Relaxed point defects in Au2Se3O10 (Cmc21)

Each is one defect in a periodic cell, named by the atoms that it adds and removes. Nearby atoms may have rearranged, and its site needn't be the most stable one. Unless it was free, the lattice is the bulk crystal's, which may come from another functional.

V in place of one Se atom (Au12O60Se17V, charge -1), loosely relaxed in r2SCAN+rVV10:
90
Lattice="0 6.2934 -8.2694 8.3689 -3.1467 -8.2694 -8.3689 -3.1467 -8.2694" pbc="T T T"
Se 0 -0.828 -23.533
O 0 -1.82 -22.253
V 0.005 0.858 -19.275
O -1.46 -0.204 -19.096
O 1.462 -0.216 -19.103
O 0 -4.504 -18.102
O -4.064 0.192 -18.049
O 4.063 0.192 -18.048
O 0.017 1.918 -17.995
O 0.002 -1.539 -16.755
Au -2.679 0.208 -16.591
Au 2.679 0.208 -16.59
O -2.587 2.179 -16.375
O 2.594 2.179 -16.369
O -2.85 -1.746 -16.299
O 2.849 -1.746 -16.3
O -5.541 1.405 -16.25
O 5.539 1.404 -16.249
Se 0.001 -0.86 -15.281
O -1.331 0.224 -15.112
O 1.333 0.223 -15.109
O -7.041 3.403 -15.082
O 7.04 3.402 -15.082
O -0.002 -1.8 -13.961
O -4.3 -3.337 -13.897
O 4.3 -3.334 -13.897
O -4.024 -0.189 -13.906
O 4.028 -0.186 -13.901
O -4.37 2.959 -13.911
O 4.375 2.958 -13.905
Se -2.708 2.873 -13.474
Se 2.711 2.869 -13.472
Se -2.639 -3.454 -13.368
Se 2.639 -3.457 -13.367
Se -5.691 -0.266 -13.417
Se 5.694 -0.262 -13.411
O 0.002 1.484 -12.627
O 0.008 -4.635 -12.462
Au -2.672 -0.216 -12.428
Au 2.674 -0.217 -12.424
Au -5.678 2.927 -12.343
Au 5.683 2.931 -12.338
O -2.56 4.095 -12.268
O 2.555 4.093 -12.27
O -2.547 -2.187 -12.21
O 2.543 -2.189 -12.211
O -5.814 0.941 -12.211
O 5.816 0.944 -12.202
O -2.836 1.74 -12.157
O 2.841 1.739 -12.152
O -2.894 -4.55 -12.059
O 2.901 -4.554 -12.059
O -5.518 -1.419 -12.128
O 5.523 -1.418 -12.125
Se 0 0.856 -11.132
O -1.33 -0.222 -10.939
O 1.329 -0.225 -10.938
O -4.338 -2.962 -9.777
O 4.335 -2.96 -9.777
O -4.001 0.183 -9.789
O 3.998 0.182 -9.787
O 0.001 1.839 -9.842
Se -2.66 -2.899 -9.312
Se 2.656 -2.903 -9.311
Se -5.676 0.262 -9.327
Se 5.673 0.261 -9.325
Se -2.652 3.419 -9.284
Se 2.651 3.417 -9.283
O -0.004 -1.431 -8.497
O 0 4.829 -8.49
Au -5.679 -2.93 -8.284
Au 5.675 -2.93 -8.283
Au -2.668 0.21 -8.29
Au 2.664 0.209 -8.288
O -5.781 -0.955 -8.115
O 5.779 -0.955 -8.113
O -2.555 2.185 -8.09
O 2.559 2.185 -8.087
O -2.813 -1.75 -8.012
O 2.804 -1.751 -8.012
Se -0.003 -0.838 -6.988
O -1.339 0.237 -6.788
O 1.334 0.237 -6.789
O -0.003 -1.836 -5.713
O 0.001 1.474 -4.35
Au -2.696 -0.226 -4.164
Au 2.696 -0.227 -4.165
Se 0 0.821 -2.863
O -1.33 -0.262 -2.691
O 1.332 -0.261 -2.691

V in place of one Se atom (Au12O60Se17V, charge +1), loosely relaxed in r2SCAN+rVV10:
90
Lattice="0 6.2934 -8.2694 8.3689 -3.1467 -8.2694 -8.3689 -3.1467 -8.2694" pbc="T T T"
Se 0 -0.836 -23.524
O 0.003 -1.771 -22.2
O 1.417 -0.333 -19.258
O -1.45 -0.328 -19.217
O 0.018 1.984 -18.667
V -0.004 0.202 -18.513
O 0.003 -4.466 -18.104
O -4.087 0.205 -18.056
O 4.081 0.203 -18.062
O -0.018 1.574 -17.27
O 0.001 -1.101 -17.021
Au -2.771 0.234 -16.558
Au 2.766 0.234 -16.563
O 2.727 2.204 -16.354
O -2.776 -1.736 -16.333
O 2.776 -1.735 -16.337
O -5.584 1.423 -16.283
O 5.574 1.421 -16.285
O -2.741 2.204 -16.346
Se 0 -0.716 -15.371
O -1.347 0.28 -15.097
O 1.348 0.278 -15.097
O -7.048 3.412 -15.086
O 7.044 3.406 -15.083
O -0.001 -1.996 -14.398
O -4.001 -0.265 -13.968
O 4.003 -0.261 -13.969
O -4.343 2.966 -13.956
O 4.35 2.965 -13.955
Se -2.696 -3.407 -13.529
Se 2.699 -3.408 -13.532
Se -5.665 -0.299 -13.462
Se 5.667 -0.296 -13.461
Se -2.672 2.886 -13.459
Se 2.678 2.884 -13.461
O 0.001 1.408 -12.692
Au -2.672 -0.24 -12.466
Au 2.674 -0.239 -12.466
Au -5.671 2.895 -12.478
Au 5.672 2.896 -12.47
O 2.623 -4.576 -12.25
O -2.559 -2.213 -12.296
O 2.555 -2.212 -12.302
O -5.656 0.927 -12.257
O 5.659 0.927 -12.252
O -2.615 -4.575 -12.248
O -5.527 -1.429 -12.155
O 5.528 -1.429 -12.156
O -2.827 1.72 -12.188
O 2.831 1.72 -12.187
O -2.598 4.08 -12.222
O 2.597 4.079 -12.226
Se 0.001 0.821 -11.176
O -1.331 -0.259 -10.977
O 1.334 -0.257 -10.977
O 0 1.827 -9.906
O -4.381 -2.91 -9.814
O 4.381 -2.912 -9.816
O -3.963 0.233 -9.8
O 3.966 0.233 -9.797
Se -5.639 0.261 -9.376
Se 5.642 0.262 -9.373
Se -2.725 -2.877 -9.302
Se 2.724 -2.873 -9.308
Se -2.613 3.424 -9.304
Se 2.608 3.422 -9.3
O 0.002 -1.487 -8.473
O -0.003 4.793 -8.465
Au -5.716 -2.912 -8.315
Au 5.712 -2.913 -8.313
Au -2.637 0.226 -8.299
Au 2.64 0.227 -8.296
O 5.773 -0.939 -8.15
O -5.765 -0.938 -8.15
O -2.525 2.201 -8.103
O 2.527 2.201 -8.096
O -2.845 -1.725 -8.015
O 2.846 -1.725 -8.018
Se 0.001 -0.859 -6.976
O -1.33 0.226 -6.787
O 1.332 0.225 -6.785
O 0 -1.833 -5.681
O -3.986 -0.258 -5.647
O 3.989 -0.26 -5.646
O -0.001 1.462 -4.348
Au -2.667 -0.239 -4.144
Au 2.669 -0.241 -4.145
Se 0.001 0.839 -2.851
O -1.331 -0.246 -2.653
O 1.33 -0.248 -2.656

V in place of one Se atom (Au12O60Se17V, charge +3), loosely relaxed in r2SCAN+rVV10:
90
Lattice="0 6.2934 -8.2694 8.3689 -3.1467 -8.2694 -8.3689 -3.1467 -8.2694" pbc="T T T"
Se 0.007 -0.861 -23.498
O 0.013 -1.765 -22.152
O -1.392 -0.274 -19.298
O 1.417 -0.248 -19.268
O -0.03 1.99 -18.564
V 0 0.129 -18.481
O -0.018 -4.399 -18.115
O -4.087 0.157 -18.058
O 4.091 0.172 -18.048
O 0.02 1.584 -17.241
O 0 -1.141 -17.033
Au -2.772 0.189 -16.565
Au 2.776 0.199 -16.554
O -2.675 2.162 -16.399
O 2.693 2.171 -16.369
O -2.783 -1.775 -16.323
O 2.778 -1.766 -16.327
O -5.572 1.395 -16.288
O 5.582 1.388 -16.274
Se 0 -0.761 -15.364
O -1.34 0.245 -15.113
O 1.339 0.246 -15.107
O -7.04 3.391 -15.08
O 7.041 3.376 -15.072
O -0.002 -2.056 -14.416
O -3.999 -0.226 -13.969
O 3.998 -0.227 -13.966
O -4.332 2.991 -13.955
O 4.322 3 -13.953
Se -2.713 -3.371 -13.539
Se 2.707 -3.364 -13.542
Se -5.67 -0.251 -13.475
Se 5.67 -0.262 -13.475
Se -2.648 2.925 -13.458
Se 2.642 2.927 -13.45
O 0.004 1.432 -12.687
Au -2.673 -0.21 -12.469
Au 2.676 -0.201 -12.462
Au -5.663 2.938 -12.494
Au 5.659 2.93 -12.497
O -2.64 -4.545 -12.258
O 2.636 -4.536 -12.26
O -2.602 -2.18 -12.298
O 2.588 -2.171 -12.303
O -5.637 0.975 -12.264
O 5.644 0.966 -12.266
O -5.542 -1.387 -12.169
O 5.531 -1.395 -12.166
O -2.803 1.75 -12.194
O 2.82 1.757 -12.182
O -2.611 4.118 -12.22
O 2.597 4.125 -12.217
Se -0.002 0.839 -11.172
O -1.331 -0.251 -10.987
O 1.343 -0.227 -10.972
O -0.017 1.83 -9.889
O -4.395 -2.956 -9.817
O 4.39 -2.956 -9.802
O -3.958 0.211 -9.796
O 3.957 0.194 -9.789
Se -5.636 0.227 -9.369
Se 5.635 0.222 -9.367
Se -2.732 -2.896 -9.34
Se 2.729 -2.89 -9.312
Se -2.596 3.385 -9.294
Se 2.601 3.389 -9.302
O 0.011 -1.533 -8.479
O 0.005 4.747 -8.431
Au 5.719 -2.952 -8.302
Au -5.717 -2.944 -8.311
Au -2.641 0.192 -8.295
Au 2.64 0.199 -8.287
O -5.753 -0.971 -8.144
O 5.756 -0.981 -8.144
O -2.539 2.164 -8.089
O 2.537 2.171 -8.092
O -2.841 -1.761 -8.038
O 2.855 -1.75 -8.017
Se 0.002 -0.904 -6.981
O -1.336 0.169 -6.787
O 1.328 0.189 -6.786
O 0.009 -1.877 -5.682
O -3.972 -0.225 -5.648
O 3.966 -0.23 -5.646
O -0.013 1.51 -4.364
Au -2.663 -0.204 -4.144
Au 2.654 -0.197 -4.145
Se -0.01 0.901 -2.859
O -1.333 -0.197 -2.655
O 1.327 -0.177 -2.652

V in place of one Se atom (Au12O60Se17V, atomic moments summing to 0.8 μB), loosely relaxed in r2SCAN+rVV10:
90
Lattice="0 6.2934 -8.2694 8.3689 -3.1467 -8.2694 -8.3689 -3.1467 -8.2694" pbc="T T T"
Se 0.002 -0.846 -23.494
O 0.003 -1.812 -22.193
V 0.002 0.723 -19.331
O 1.432 -0.278 -19.193
O -1.449 -0.249 -19.166
O 0 -4.481 -18.075
O 0.036 1.999 -18.107
O -4.058 0.192 -18.04
O 4.057 0.192 -18.042
O 0.002 -1.453 -16.796
Au -2.696 0.211 -16.569
Au 2.696 0.212 -16.571
O -2.573 2.187 -16.393
O 2.58 2.187 -16.39
O -2.842 -1.744 -16.276
O 2.842 -1.743 -16.28
O -5.55 1.407 -16.248
O 5.547 1.406 -16.249
Se 0.002 -0.843 -15.289
O -1.326 0.246 -15.106
O 1.328 0.247 -15.105
O -7.041 3.39 -15.041
O 7.042 3.387 -15.04
O 0.001 -1.827 -14.003
O -4.366 -3.34 -13.92
O 4.365 -3.338 -13.916
O -4.009 -0.199 -13.924
O 4.014 -0.194 -13.919
O -4.316 2.963 -13.924
O 4.324 2.958 -13.92
Se -2.65 2.876 -13.459
Se 2.657 2.87 -13.456
Se -2.704 -3.432 -13.427
Se 2.702 -3.436 -13.426
Se -5.675 -0.272 -13.436
Se 5.679 -0.265 -13.429
O 0.003 1.466 -12.629
O -0.003 -4.621 -12.404
Au -2.667 -0.219 -12.435
Au 2.671 -0.22 -12.432
Au -5.622 2.918 -12.39
Au 5.623 2.925 -12.38
O -2.53 4.098 -12.253
O 2.53 4.095 -12.255
O -2.575 -2.195 -12.242
O 2.57 -2.197 -12.244
O -5.756 0.943 -12.228
O 5.766 0.949 -12.219
O -2.813 1.739 -12.153
O -2.886 -4.553 -12.116
O 2.883 -4.559 -12.116
O -5.522 -1.417 -12.139
O 5.526 -1.413 -12.136
O 2.822 1.737 -12.146
Se 0.002 0.84 -11.131
O -1.329 -0.244 -10.945
O 1.331 -0.244 -10.943
O -4.377 -2.955 -9.766
O 4.379 -2.954 -9.767
O -4.015 0.186 -9.78
O 4.017 0.185 -9.777
O 0.001 1.822 -9.842
Se -2.704 -2.875 -9.316
Se 2.705 -2.877 -9.316
Se -5.685 0.261 -9.309
Se 5.688 0.262 -9.308
Se -2.649 3.42 -9.285
Se 2.649 3.419 -9.283
O -0.001 -1.451 -8.516
O 0 4.811 -8.448
Au -5.704 -2.929 -8.266
Au 5.703 -2.929 -8.265
Au -2.672 0.213 -8.29
Au 2.672 0.212 -8.29
O -5.793 -0.952 -8.093
O 5.8 -0.953 -8.094
O -2.553 2.187 -8.093
O 2.558 2.187 -8.089
O -2.84 -1.745 -8.007
O 2.838 -1.745 -8.008
Se 0 -0.847 -7.01
O -1.331 0.232 -6.802
O 1.331 0.232 -6.802
O 0.001 -1.849 -5.736
O 0.001 1.49 -4.326
Au -2.663 -0.22 -4.156
Au 2.665 -0.224 -4.158
Se 0 0.845 -2.836
O -1.329 -0.239 -2.662
O 1.331 -0.239 -2.663

V in place of one Se atom (Au12O60Se17V, charge +2, atomic moments summing to 0.9 μB), loosely relaxed in r2SCAN+rVV10:
90
Lattice="0 6.2934 -8.2694 8.3689 -3.1467 -8.2694 -8.3689 -3.1467 -8.2694" pbc="T T T"
Se 0.001 -0.848 -23.487
O 0.004 -1.751 -22.14
O -1.391 -0.265 -19.287
O 1.384 -0.267 -19.293
O 0.006 2.01 -18.573
V -0.001 0.094 -18.473
O -0.001 -4.421 -18.114
O -4.093 0.181 -18.065
O 4.092 0.183 -18.064
O -0.003 1.666 -17.289
O 0 -1.147 -17.028
Au -2.784 0.212 -16.567
Au 2.781 0.213 -16.568
O -2.657 2.187 -16.403
O 2.658 2.188 -16.4
O -2.786 -1.752 -16.329
O 2.784 -1.751 -16.331
O -5.57 1.408 -16.279
O 5.567 1.406 -16.276
Se -0.001 -0.745 -15.352
O -1.331 0.272 -15.126
O 1.33 0.27 -15.125
O -7.044 3.399 -15.065
O 7.04 3.393 -15.061
O -0.002 -2.046 -14.411
O -3.998 -0.241 -13.972
O 3.997 -0.239 -13.972
O -4.318 2.972 -13.958
O 4.32 2.971 -13.959
Se -2.717 -3.383 -13.555
Se 2.715 -3.383 -13.553
Se -5.661 -0.289 -13.467
Se 5.66 -0.289 -13.466
Se -2.645 2.901 -13.436
Se 2.646 2.898 -13.437
O 0.001 1.389 -12.704
Au -2.678 -0.228 -12.459
Au 2.678 -0.226 -12.458
Au -5.662 2.911 -12.51
Au 5.662 2.91 -12.51
O -2.612 -4.561 -12.278
O 2.615 -4.56 -12.276
O -2.562 -2.2 -12.311
O 2.554 -2.199 -12.313
O -5.655 0.947 -12.264
O 5.657 0.946 -12.262
O -5.522 -1.411 -12.154
O 5.521 -1.411 -12.155
O -2.818 1.733 -12.172
O 2.823 1.735 -12.17
O -2.596 4.097 -12.206
O 2.592 4.096 -12.21
Se 0 0.823 -11.177
O -1.331 -0.258 -10.977
O 1.334 -0.254 -10.974
O -0.004 1.846 -9.92
O -4.404 -2.937 -9.811
O 4.405 -2.937 -9.81
O -3.958 0.215 -9.797
O 3.959 0.213 -9.795
Se -5.631 0.237 -9.371
Se 5.632 0.237 -9.371
Se -2.75 -2.855 -9.326
Se 2.751 -2.854 -9.324
Se -2.598 3.411 -9.295
Se 2.596 3.409 -9.295
O 0.003 -1.522 -8.463
O -0.001 4.758 -8.416
Au -5.727 -2.93 -8.304
Au 5.726 -2.931 -8.301
Au -2.637 0.214 -8.292
Au 2.638 0.215 -8.29
O -5.769 -0.954 -8.143
O 5.775 -0.955 -8.145
O -2.52 2.187 -8.096
O 2.521 2.188 -8.093
O -2.862 -1.738 -8.016
O 2.864 -1.737 -8.015
Se 0.001 -0.882 -6.969
O -1.33 0.202 -6.783
O 1.33 0.205 -6.782
O 0.002 -1.855 -5.673
O -3.97 -0.246 -5.647
O 3.967 -0.249 -5.648
O -0.003 1.48 -4.355
Au -2.659 -0.221 -4.137
Au 2.657 -0.222 -4.137
Se -0.001 0.87 -2.852
O -1.33 -0.216 -2.642
O 1.329 -0.215 -2.643
